Relaxed structures: Fm-3m Pt(111) on Fd-3m Bi2Ru2O7(110)

11 cells of Pt(111) on 1 of Bi2Ru2O7(110), with [2-31] along [1-10]; the film is strained by +3.8% and −2.7% in the plane and −0.7% along its normal. The learned potential PET-MAD placed the film on the substrate, for up to three pairs of terminations. DFT then relaxed up to 6 Å on each side of the interface, with the rest of the substrate held and the rest of the film rigid, and the same atoms of each slab alone.

The interface (Bi16O56Pt66Ru16), relaxed in r2SCAN+rVV10:
154
Lattice="7.2593 0 0 0 10.2662 0 0 0 40.32" pbc="T T F"
O 6.037 0.064 6.891
O 2.404 2.503 6.895
O 5.237 2.804 6.982
O 1.608 10.026 6.978
Bi 6.977 4.222 7.191
Bi 3.349 8.61 7.184
Ru 3.633 3.832 7.419
Ru 0.003 8.996 7.412
O 5.107 5.187 7.675
O 1.48 7.645 7.678
O 2.394 5.088 7.92
O 6.022 7.744 7.916
Bi 1.931 1.297 8.616
Bi 5.56 1.261 8.616
O 0.115 2.752 8.681
O 3.746 10.075 8.673
O 3.69 2.963 9.115
O 7.243 5.487 9.072
Ru 1.814 6.356 9.122
Ru 5.444 6.477 9.121
O 3.615 7.344 9.067
O 0.062 9.867 9.109
O 5.032 5.227 10.545
O 1.403 7.605 10.548
O 2.081 5.065 10.648
O 5.711 7.767 10.651
Bi 0.152 3.746 10.853
Ru 3.662 3.824 10.926
Ru 0.032 9.009 10.924
Bi 3.783 9.087 10.853
O 2.128 2.616 11.272
O 5.757 10.218 11.269
O 5.023 2.587 11.38
O 1.39 10.248 11.38
O 3.63 0.474 12.683
Ru 1.815 1.283 12.683
Ru 5.444 1.283 12.683
O 0 2.092 12.683
O 3.63 4.659 12.683
O 0 5.133 12.683
Bi 1.815 6.416 12.683
Bi 5.444 6.416 12.683
O 3.63 7.7 12.683
O 0 8.174 12.683
O 1.48 0 14.162
O 5.78 0 14.162
O 2.15 2.567 14.162
O 5.109 2.567 14.162
Bi 0 3.85 14.498
Ru 3.63 3.85 14.498
Ru 0 8.983 14.498
Bi 3.63 8.983 14.498
O 2.15 5.133 14.833
O 5.109 5.133 14.833
O 1.48 7.7 14.833
O 5.78 7.7 14.833
O 0.012 5.676 16.228
O 3.64 7.148 16.217
Bi 1.8 1.302 16.32
Bi 5.425 1.252 16.319
O 3.614 3.018 16.323
Ru 1.826 6.413 16.269
Ru 5.45 6.426 16.28
O 7.252 9.807 16.316
O 7.189 2.594 16.38
O 3.559 10.191 16.411
O 2.264 5.144 17.642
O 5.111 5.079 17.698
O 1.472 7.713 17.712
O 5.883 7.695 17.654
Ru 3.604 3.842 18.132
Ru 7.246 8.98 18.139
Bi 7.107 3.806 18.268
Bi 3.518 9.075 18.332
O 2.137 2.611 18.5
O 5.119 2.586 18.454
O 1.486 10.224 18.482
O 5.729 10.179 18.482
O 7.208 1.927 19.477
O 3.592 0.651 19.58
Bi 1.609 6.31 19.726
Bi 5.277 6.408 19.792
Ru 5.437 1.237 19.943
O 3.584 4.934 19.916
O 0.145 8.128 19.918
Ru 1.726 1.317 19.952
O 6.511 4.641 20.204
O 3.186 7.698 20.165
Pt 7.115 1.17 22.006
Pt 0.361 8.686 21.959
Pt 4.453 2.168 22.098
Pt 1.799 3.014 22.087
Pt 3.758 4.804 22.105
Pt 5.071 9.734 22.092
Pt 2.431 0.289 22.176
Pt 6.481 4.048 22.151
Pt 3.111 7.875 22.209
Pt 1.176 5.921 22.323
Pt 5.667 6.857 22.364
Pt 6.03 2.462 24.348
Pt 4.011 0.628 24.431
Pt 1.366 1.552 24.405
Pt 3.387 3.386 24.399
Pt 2.005 9.005 24.365
Pt 6.676 9.926 24.35
Pt 0.751 4.316 24.453
Pt 5.349 5.239 24.466
Pt 2.754 6.192 24.477
Pt 0.055 7.153 24.48
Pt 4.637 8.155 24.474
Pt 5.61 0.906 26.633
Pt 0.312 2.763 26.64
Pt 4.95 3.684 26.649
Pt 0.975 10.238 26.624
Pt 2.952 1.85 26.652
Pt 2.305 4.631 26.67
Pt 6.919 5.578 26.678
Pt 4.293 6.51 26.677
Pt 1.646 7.45 26.654
Pt 6.246 8.399 26.651
Pt 3.591 9.336 26.663
Pt 2.547 0.284 28.874
Pt 7.167 1.217 28.874
Pt 4.527 2.15 28.874
Pt 1.887 3.083 28.874
Pt 6.507 4.017 28.874
Pt 3.867 4.95 28.874
Pt 1.227 5.883 28.874
Pt 5.847 6.817 28.874
Pt 3.207 7.75 28.874
Pt 0.568 8.683 28.874
Pt 5.187 9.617 28.874
Pt 4.114 0.593 31.103
Pt 1.475 1.526 31.103
Pt 6.094 2.459 31.103
Pt 3.454 3.393 31.103
Pt 0.815 4.326 31.103
Pt 5.434 5.259 31.103
Pt 2.795 6.192 31.103
Pt 0.155 7.126 31.103
Pt 4.774 8.059 31.103
Pt 2.135 8.992 31.103
Pt 6.754 9.926 31.103
Pt 5.676 0.907 33.372
Pt 3.037 1.84 33.372
Pt 0.397 2.773 33.372
Pt 5.016 3.707 33.372
Pt 2.377 4.64 33.372
Pt 6.996 5.573 33.372
Pt 4.356 6.507 33.372
Pt 1.717 7.44 33.372
Pt 6.336 8.373 33.372
Pt 3.696 9.307 33.372
Pt 1.057 10.24 33.372

The strained slab of Fm-3m Pt(111) alone (Pt66), relaxed in r2SCAN+rVV10:
66
Lattice="7.2593 0 0 0 10.2662 0 0 0 25.6" pbc="T T F"
Pt 2.378 0.306 7.245
Pt 6.998 1.24 7.244
Pt 4.359 2.172 7.245
Pt 1.718 3.106 7.245
Pt 6.337 4.04 7.245
Pt 3.697 4.974 7.245
Pt 1.058 5.907 7.245
Pt 5.678 6.84 7.245
Pt 3.038 7.773 7.244
Pt 0.399 8.706 7.245
Pt 5.018 9.639 7.245
Pt 3.973 0.618 9.497
Pt 1.333 1.551 9.496
Pt 5.953 2.484 9.496
Pt 3.313 3.417 9.496
Pt 0.673 4.351 9.496
Pt 5.293 5.284 9.496
Pt 2.653 6.218 9.497
Pt 0.013 7.151 9.497
Pt 4.632 8.084 9.496
Pt 1.993 9.017 9.496
Pt 6.612 9.951 9.496
Pt 5.555 0.921 11.704
Pt 2.915 1.854 11.704
Pt 0.276 2.787 11.704
Pt 4.895 3.72 11.704
Pt 2.256 4.654 11.704
Pt 6.875 5.587 11.704
Pt 4.236 6.52 11.704
Pt 1.596 7.454 11.704
Pt 6.215 8.387 11.704
Pt 3.575 9.32 11.704
Pt 0.935 10.254 11.704
Pt 2.515 0.288 13.914
Pt 7.134 1.221 13.914
Pt 4.495 2.154 13.914
Pt 1.855 3.087 13.914
Pt 6.474 4.021 13.914
Pt 3.835 4.954 13.914
Pt 1.195 5.887 13.914
Pt 5.814 6.821 13.914
Pt 3.175 7.754 13.914
Pt 0.535 8.687 13.914
Pt 5.154 9.62 13.914
Pt 4.082 0.597 16.143
Pt 1.442 1.53 16.143
Pt 6.062 2.463 16.143
Pt 3.422 3.397 16.143
Pt 0.782 4.33 16.143
Pt 5.402 5.263 16.143
Pt 2.762 6.196 16.143
Pt 0.122 7.13 16.143
Pt 4.742 8.063 16.143
Pt 2.102 8.996 16.143
Pt 6.722 9.93 16.143
Pt 5.644 0.911 18.412
Pt 3.004 1.844 18.412
Pt 0.364 2.777 18.412
Pt 4.984 3.711 18.412
Pt 2.344 4.644 18.412
Pt 6.964 5.577 18.412
Pt 4.324 6.511 18.412
Pt 1.684 7.444 18.412
Pt 6.304 8.377 18.412
Pt 3.664 9.311 18.412
Pt 1.024 10.244 18.412

The interface (Bi16O56Pt66Ru16), relaxed in r2SCAN+rVV10:
154
Lattice="7.2593 0 0 0 10.2662 0 0 0 40.32" pbc="T T F"
O 3.644 0.983 6.921
O 0.016 1.593 6.911
O 0.005 5.051 6.913
O 3.633 7.77 6.911
O 3.635 4.75 7.037
O 0.009 8.074 7.033
Ru 1.83 1.294 7.137
Ru 5.461 1.274 7.136
Bi 1.817 6.426 7.105
Bi 5.451 6.402 7.105
O 2.099 2.66 8.441
O 5.735 10.166 8.433
O 5.163 2.624 8.464
O 1.534 10.207 8.464
Ru 3.627 3.883 8.711
Ru 0.001 8.945 8.706
Bi 0.023 4.023 8.8
Bi 3.652 8.808 8.797
O 2.127 5.18 9.103
O 5.151 5.176 9.094
O 1.524 7.655 9.092
O 5.759 7.652 9.103
O 3.555 0.002 10.631
O 7.184 2.558 10.633
O 3.715 3.15 10.598
O 0.006 5.638 10.612
O 3.637 7.197 10.61
O 0.083 9.685 10.596
Bi 1.643 1.117 10.703
Bi 5.273 1.445 10.704
Ru 1.823 6.417 10.662
Ru 5.452 6.415 10.661
O 2.15 5.133 12.107
O 5.109 5.133 12.107
O 1.48 7.7 12.107
O 5.78 7.7 12.107
Bi 0 3.85 12.443
Ru 3.63 3.85 12.443
Ru 0 8.983 12.443
Bi 3.63 8.983 12.443
O 1.48 0 12.778
O 5.78 0 12.778
O 2.15 2.567 12.778
O 5.109 2.567 12.778
O 3.63 0.474 14.257
Ru 1.815 1.283 14.257
Ru 5.444 1.283 14.257
O 0 2.092 14.257
O 3.63 4.659 14.257
O 0 5.133 14.257
Bi 1.815 6.416 14.257
Bi 5.444 6.416 14.257
O 3.63 7.7 14.257
O 0 8.174 14.257
O 1.369 0 15.569
O 5.028 2.59 15.582
O 2.153 2.581 15.666
O 5.778 10.222 15.658
Ru 3.63 3.817 16.042
Ru 0.037 9.012 16.036
Bi 0.021 3.747 16.106
Bi 3.783 9.067 16.127
O 2.1 5.093 16.286
O 1.486 7.688 16.288
O 5.748 7.725 16.346
O 5.113 5.133 16.351
Ru 1.827 6.408 17.729
O 3.577 2.974 17.847
O 0.021 5.607 17.769
Ru 5.461 6.397 17.826
O 3.639 7.196 17.761
O 0.064 9.862 17.839
O 0.046 2.723 18.171
O 3.803 10.058 18.226
Bi 1.859 1.292 18.299
Bi 5.494 1.278 18.307
O 1.331 7.641 19.036
O 5.1 5.013 19.118
O 2.32 5.175 19.059
O 5.828 7.799 19.131
Ru 3.554 3.921 19.632
Ru 0.139 8.902 19.621
Bi 0.065 4.383 19.797
Bi 3.66 8.413 19.786
O 1.909 2.808 20.046
O 1.798 9.998 20.036
O 6.417 0.28 20.087
O 4.571 2.299 20.095
Pt 4.259 1.741 22.05
Pt 6.774 0.788 22.052
Pt 1.629 2.598 22.094
Pt 3.519 4.576 22.112
Pt 0.188 8.25 22.121
Pt 2.145 10.159 22.07
Pt 6.215 3.62 22.198
Pt 0.873 5.547 22.177
Pt 5.511 6.387 22.2
Pt 2.882 7.266 22.19
Pt 4.8 9.173 22.186
Pt 3.726 0.227 24.302
Pt 1.099 1.127 24.307
Pt 5.768 2.015 24.385
Pt 3.14 2.974 24.38
Pt 0.514 3.895 24.424
Pt 5.125 4.829 24.441
Pt 2.482 5.753 24.447
Pt 1.792 8.587 24.394
Pt 6.404 9.508 24.405
Pt 7.082 6.717 24.455
Pt 4.431 7.652 24.463
Pt 5.326 0.479 26.61
Pt 2.698 1.407 26.59
Pt 0.071 2.321 26.622
Pt 4.699 3.259 26.62
Pt 2.071 4.192 26.639
Pt 1.412 7.031 26.638
Pt 3.365 8.912 26.62
Pt 0.726 9.832 26.612
Pt 6.7 5.135 26.656
Pt 4.055 6.078 26.652
Pt 6.019 7.964 26.651
Pt 6.926 0.789 28.847
Pt 4.287 1.722 28.847
Pt 1.647 2.656 28.847
Pt 6.266 3.589 28.847
Pt 3.627 4.522 28.847
Pt 0.987 5.455 28.847
Pt 5.606 6.389 28.847
Pt 2.967 7.322 28.847
Pt 0.327 8.255 28.847
Pt 4.947 9.189 28.847
Pt 2.307 10.122 28.847
Pt 3.874 0.165 31.075
Pt 1.234 1.098 31.075
Pt 5.854 2.031 31.075
Pt 3.214 2.965 31.075
Pt 0.574 3.898 31.075
Pt 5.194 4.831 31.075
Pt 2.554 5.765 31.075
Pt 7.173 6.698 31.075
Pt 4.534 7.631 31.075
Pt 1.894 8.565 31.075
Pt 6.513 9.498 31.075
Pt 5.436 0.479 33.345
Pt 2.796 1.412 33.345
Pt 0.156 2.346 33.345
Pt 4.776 3.279 33.345
Pt 2.136 4.212 33.345
Pt 6.756 5.146 33.345
Pt 4.116 6.079 33.345
Pt 1.476 7.012 33.345
Pt 6.096 7.945 33.345
Pt 3.456 8.879 33.345
Pt 0.816 9.812 33.345

The interface (Bi16O56Pt66Ru16), relaxed in r2SCAN+rVV10:
154
Lattice="7.2593 0 0 0 10.2662 0 0 0 43.2" pbc="T T F"
O 4.929 2.326 7.511
O 2.09 2.672 7.518
Bi 0.366 4.08 7.666
Ru 3.683 3.684 7.904
O 2.194 5.08 8.229
O 4.897 5.019 8.309
O 7.188 2.821 9.279
O 0.003 5.743 9.285
O 3.549 10.234 9.302
Bi 5.344 1.298 9.418
Bi 1.751 1.196 9.63
Ru 5.39 6.285 9.607
O 0.011 9.955 9.557
O 3.635 2.971 9.672
Ru 1.833 6.328 9.699
O 3.615 7.088 9.724
O 1.473 7.819 10.921
O 5.791 7.75 10.889
O 2.12 5.137 11.107
O 5.152 5.13 11.111
Bi 3.655 8.878 11.086
Ru 7.257 9.07 11.297
Ru 3.62 3.888 11.409
Bi 7.186 3.635 11.465
O 1.484 0.041 11.705
O 2.138 2.567 11.737
O 5.123 2.582 11.742
O 5.848 10.247 11.825
O 7.235 5.1 13.132
O 3.599 7.756 13.1
Ru 1.852 1.277 13.214
Ru 5.417 1.251 13.206
O 0 2.086 13.189
O 3.647 4.664 13.226
O 0.018 8.161 13.174
O 3.627 0.576 13.277
Bi 5.433 6.449 13.258
Bi 1.773 6.481 13.308
O 1.48 0 14.675
O 5.78 0 14.675
O 2.15 2.567 14.675
O 5.109 2.567 14.675
Bi 0 3.85 15.01
Ru 3.63 3.85 15.01
Ru 0 8.983 15.01
Bi 3.63 8.983 15.01
O 2.15 5.133 15.345
O 5.109 5.133 15.345
O 1.48 7.7 15.345
O 5.78 7.7 15.345
Bi 1.845 1.34 16.808
Bi 5.423 1.321 16.752
O 3.662 2.977 16.825
O 7.257 5.672 16.808
Ru 1.802 6.374 16.841
Ru 5.47 6.405 16.824
O 3.628 7.229 16.834
O 0.03 9.715 16.802
O 7.242 2.604 16.872
O 3.612 10.221 16.871
O 2.254 5.061 18.128
O 5.129 5.159 18.322
O 1.508 7.664 18.322
O 5.735 7.697 18.296
Bi 3.588 8.786 18.612
Ru 7.25 8.972 18.613
Ru 3.63 3.897 18.673
Bi 7.234 3.804 18.856
O 1.49 10.263 18.894
O 5.778 10.264 18.905
O 2.153 2.587 19.002
O 5.181 2.642 18.952
Ru 1.769 1.172 20.34
Ru 5.504 1.223 20.303
O 0.016 1.97 20.273
O 3.697 4.628 20.442
O 0.038 8.069 20.371
O 3.645 0.652 20.485
Bi 5.284 6.249 20.47
Bi 1.623 6.414 20.609
O 7.049 5.042 20.7
O 3.384 7.842 20.699
O 5.905 10.234 21.644
O 1.444 10.13 21.71
Ru 7.19 8.954 22.148
Bi 3.691 9.378 22.277
O 1.114 7.339 22.52
O 5.597 7.837 22.509
Pt 1.035 6.575 24.407
Pt 4.247 2.94 24.513
Pt 1.636 3.815 24.502
Pt 6.237 4.731 24.497
Pt 3.621 5.648 24.518
Pt 5.621 7.473 24.508
Pt 4.862 0.263 24.609
Pt 2.236 1.116 24.577
Pt 6.884 2.034 24.561
Pt 0.209 9.563 24.568
Pt 2.946 8.513 24.683
Pt 0.575 5.151 26.688
Pt 6.511 0.464 26.843
Pt 1.21 2.351 26.837
Pt 5.84 3.276 26.826
Pt 3.207 4.185 26.815
Pt 5.2 6.055 26.757
Pt 2.568 6.956 26.802
Pt 7.196 7.906 26.758
Pt 4.566 8.842 26.836
Pt 1.885 9.799 26.835
Pt 3.851 1.406 26.861
Pt 0.839 0.772 29.042
Pt 5.457 1.714 29.039
Pt 2.806 2.646 29.038
Pt 0.168 3.594 29.024
Pt 4.783 4.513 29.032
Pt 2.128 5.434 29.01
Pt 6.769 6.36 28.99
Pt 4.133 7.279 29.029
Pt 1.491 8.219 29.016
Pt 6.126 9.151 29.032
Pt 3.483 10.089 29.049
Pt 5.041 0.137 31.243
Pt 2.401 1.07 31.243
Pt 7.021 2.003 31.243
Pt 4.381 2.937 31.243
Pt 1.742 3.87 31.243
Pt 6.361 4.803 31.243
Pt 3.721 5.737 31.243
Pt 1.082 6.67 31.243
Pt 5.701 7.603 31.243
Pt 3.061 8.537 31.243
Pt 0.422 9.47 31.243
Pt 6.608 0.446 33.472
Pt 3.968 1.379 33.472
Pt 1.329 2.313 33.472
Pt 5.948 3.246 33.472
Pt 3.309 4.179 33.472
Pt 0.669 5.112 33.472
Pt 5.288 6.046 33.472
Pt 2.649 6.979 33.472
Pt 0.009 7.912 33.472
Pt 4.628 8.846 33.472
Pt 1.989 9.779 33.472
Pt 0.911 0.76 35.741
Pt 5.53 1.694 35.741
Pt 2.891 2.627 35.741
Pt 0.251 3.56 35.741
Pt 4.87 4.493 35.741
Pt 2.231 5.427 35.741
Pt 6.85 6.36 35.741
Pt 4.211 7.293 35.741
Pt 1.571 8.227 35.741
Pt 6.19 9.16 35.741
Pt 3.551 10.093 35.741
